Relaxed crystal structures

HgCd3Te4 (I-42m), relaxed in HSE06+D3:
{"group": "I-42m", "cell": {"a": 6.443, "c": 12.895}, "sites": [["Hg", "2a", 0, 0, 0], ["Cd", "2b", 0, 0, 0.5], ["Cd", "4d", 0, 0.5, 0.25], ["Te", "8i", 0.2497, 0.2497, 0.3748]]}

Cu3SbTe4 (I-42m), relaxed in HSE06+D3:
{"group": "I-42m", "cell": {"a": 5.979, "c": 11.869}, "sites": [["Cu", "2a", 0, 0, 0], ["Cu", "4d", 0, 0.5, 0.25], ["Sb", "2b", 0, 0, 0.5], ["Te", "8i", 0.2357, 0.2357, 0.1341]]}

Cu3AsTe4 (I-42m), relaxed in HSE06+D3:
{"group": "I-42m", "cell": {"a": 5.902, "c": 11.583}, "sites": [["Cu", "2a", 0, 0, 0], ["Cu", "4d", 0, 0.5, 0.25], ["As", "2b", 0, 0, 0.5], ["Te", "8i", 0.2469, 0.2469, 0.1304]]}
